Relaxed crystal structures

As2Se3 (Pnma), relaxed in HSE06+D3:
{"group": "Pnma", "cell": {"a": 11.301, "b": 3.669, "c": 11.025}, "sites": [["As", "4c", 0.0438, 0.25, 0.1724], ["As", "4c", 0.3639, 0.25, 0.9587], ["Se", "4c", 0.0562, 0.25, 0.6288], ["Se", "4c", 0.2121, 0.25, 0.3096], ["Se", "4c", 0.3685, 0.25, 0.5529]]}
